Relaxed structures: C2/c BiVO4(010) on R-3c LaAlO3(01-12)

1 cell of BiVO4(010) on 1 of LaAlO3(01-12), with [001] along [01-1-1]; the film is strained by +4.5% and +4.5% in the plane and −3.6% along its normal. The learned potential PET-MAD placed the film on the substrate, for up to three pairs of terminations. DFT then relaxed up to 6 Å on each side of the interface, with the rest of the substrate held and the rest of the film rigid, and the same atoms of each slab alone.

The strained slab of C2/c BiVO4(010) alone (8 Bi, 32 O and 8 V atoms), relaxed in r2SCAN+rVV10:
48
Lattice="5.3394 0 0 0 5.3496 0 0 0 34.56" pbc="T T F"
O 1.396 2.846 6.532
O 3.674 1.397 6.791
V 2.441 2.276 7.608
Bi 4.946 5.174 7.676
O 3.208 3.754 8.392
O 1.529 1.01 8.524
O 4.301 0.937 9.434
O 0.46 3.574 9.41
V 5.09 2.299 10.306
Bi 2.383 4.966 10.272
O 1.008 1.59 11.244
O 3.788 2.988 11.188
O 3.712 0.346 12.159
O 1.058 4.22 12.169
Bi 2.372 2.283 13.025
V 5.054 4.959 13.059
O 0.405 0.864 13.98
O 4.356 3.723 13.991
O 3.07 0.842 14.999
O 1.68 3.706 15.005
V 2.382 4.954 15.93
Bi 5.069 2.295 15.959
O 1.046 0.346 16.824
O 3.732 4.218 16.821
O 3.728 1.546 17.743
O 1.042 3.02 17.732
V 2.385 2.284 18.633
Bi 5.042 4.958 18.598
O 1.686 1.048 19.565
O 3.075 3.539 19.553
O 4.349 1.031 20.579
O 0.4 3.516 20.573
V 5.052 2.279 21.504
Bi 2.399 4.97 21.533
O 1.063 1.544 22.395
O 3.715 3.021 22.398
O 1.001 4.26 23.321
O 3.787 0.32 23.363
Bi 2.364 2.281 24.287
V 5.088 4.977 24.253
O 0.465 0.908 25.146
O 4.292 3.627 25.128
O 1.519 3.683 26.047
O 3.205 1.068 26.161
Bi 4.947 2.494 26.882
V 2.438 4.949 26.953
O 3.67 4.074 27.776
O 1.404 0.179 28.037

The interface (10 Al, 8 Bi, 10 La, 62 O and 8 V atoms), relaxed in r2SCAN+rVV10:
98
Lattice="5.3394 0 0 0 5.3496 0 0 0 56" pbc="T T F"
O 5.307 0.325 7.102
La 5.307 2.429 7.374
O 1.272 3.896 8.895
O 3.967 3.921 8.885
Al 5.299 5.266 8.894
O 1.316 1.389 9.135
O 3.975 1.41 9.138
Al 2.634 2.71 9.219
La 2.624 0.03 10.834
O 5.309 5.194 10.866
La 5.296 2.684 10.959
O 2.642 2.849 10.987
O 3.899 1.262 12.707
O 1.229 1.413 12.707
Al 5.309 0 12.813
Al 2.639 2.675 12.813
O 4.049 3.937 12.92
O 1.38 4.087 12.92
La 2.644 0 14.703
O 5.314 0.15 14.703
O 2.644 2.524 14.703
La 5.314 2.675 14.703
O 1.239 3.937 16.486
O 3.909 4.087 16.486
Al 5.319 0 16.593
Al 2.649 2.675 16.593
O 1.39 1.262 16.699
O 4.06 1.413 16.699
La 2.654 0 18.482
La 5.324 2.675 18.482
O 2.654 2.825 18.482
O 5.324 5.199 18.482
O 3.919 1.262 20.265
O 1.249 1.413 20.265
Al 2.66 2.675 20.365
Al 5.329 5.348 20.376
O 4.065 3.942 20.473
O 1.4 4.089 20.489
O 2.663 2.524 22.249
La 0.003 2.668 22.201
O 5.329 0.143 22.281
La 2.672 5.341 22.355
O 1.288 3.951 24.045
O 4.029 3.974 24.042
Al 2.678 2.671 24.09
Al 5.332 0.004 24.182
O 4.043 1.398 24.249
O 1.32 1.376 24.252
La 0.027 2.686 25.73
O 2.669 3 26.247
O 0.019 5.151 26.173
O 3.165 0.888 27.735
V 2.608 2.478 27.848
O 0.93 2.41 28.237
Bi 5.045 5.288 28.21
O 3.73 3.447 28.838
O 1.338 4.892 30.169
O 3.768 0.934 30.356
Bi 4.854 2.726 31.07
V 2.481 0.113 31.203
O 3.238 3.957 31.926
O 1.729 1.352 32.101
O 4.426 1.365 32.971
O 0.477 4.23 32.977
V 5.114 0.128 33.903
Bi 2.428 2.819 33.931
O 1.111 0.87 34.796
O 3.764 4.742 34.793
O 3.769 2.07 35.715
O 1.115 3.544 35.705
Bi 2.454 0.132 36.571
V 5.112 2.808 36.605
O 0.471 1.572 37.537
O 4.421 4.063 37.526
O 1.757 4.04 38.545
O 3.147 1.555 38.551
Bi 5.097 0.144 39.505
V 2.444 2.803 39.476
O 1.094 2.067 40.367
O 3.781 3.545 40.37
O 3.784 0.869 41.278
O 1.099 4.744 41.288
Bi 5.124 2.807 42.144
V 2.442 0.133 42.178
O 1.752 1.388 43.099
O 3.14 4.247 43.111
O 4.457 1.388 44.121
O 0.454 4.251 44.169
V 5.128 0.162 45.065
Bi 2.425 2.77 45.13
O 3.751 4.684 45.922
O 1.113 0.921 45.957
O 3.79 1.93 46.805
O 1.228 3.628 46.918
Bi 2.6 0.031 47.635
V 5.085 2.845 47.712
O 4.242 4.058 48.548
O 0.324 1.793 48.78

The strained slab of C2/c BiVO4(010) alone (8 Bi, 32 O and 8 V atoms), relaxed in r2SCAN+rVV10:
48
Lattice="5.3394 0 0 0 5.3496 0 0 0 34.56" pbc="T T F"
O 2.022 3.751 6.559
O 3.448 1.479 6.786
V 2.62 2.706 7.622
Bi 5.067 0.167 7.696
O 1.146 1.941 8.439
O 3.922 3.633 8.503
O 3.951 0.883 9.41
O 1.241 4.663 9.385
Bi 5.31 2.777 10.205
V 2.549 0.098 10.268
O 1.882 1.393 11.145
O 3.202 4.24 11.226
O 4.545 1.352 12.221
O 0.596 4.216 12.227
V 5.233 0.115 13.152
Bi 2.546 2.806 13.181
O 1.23 0.856 14.046
O 3.883 4.729 14.043
O 3.887 2.056 14.964
O 1.233 3.531 14.954
Bi 2.573 0.119 15.82
V 5.231 2.795 15.854
O 0.59 1.558 16.787
O 4.54 4.049 16.775
O 3.266 1.542 17.8
O 1.876 4.027 17.794
V 2.563 2.789 18.726
Bi 5.216 0.131 18.754
O 1.213 2.054 19.616
O 3.9 3.531 19.619
O 3.903 0.856 20.528
O 1.218 4.731 20.538
V 2.561 0.12 21.428
Bi 5.243 2.794 21.394
O 1.87 1.374 22.349
O 3.259 4.233 22.36
O 4.576 1.375 23.371
O 0.573 4.238 23.419
V 5.246 0.149 24.315
Bi 2.544 2.757 24.379
O 1.232 0.907 25.206
O 3.87 4.671 25.172
O 3.909 1.916 26.054
O 1.347 3.615 26.168
Bi 2.719 0.017 26.885
V 5.204 2.832 26.961
O 4.361 4.044 27.797
O 0.443 1.78 28.029
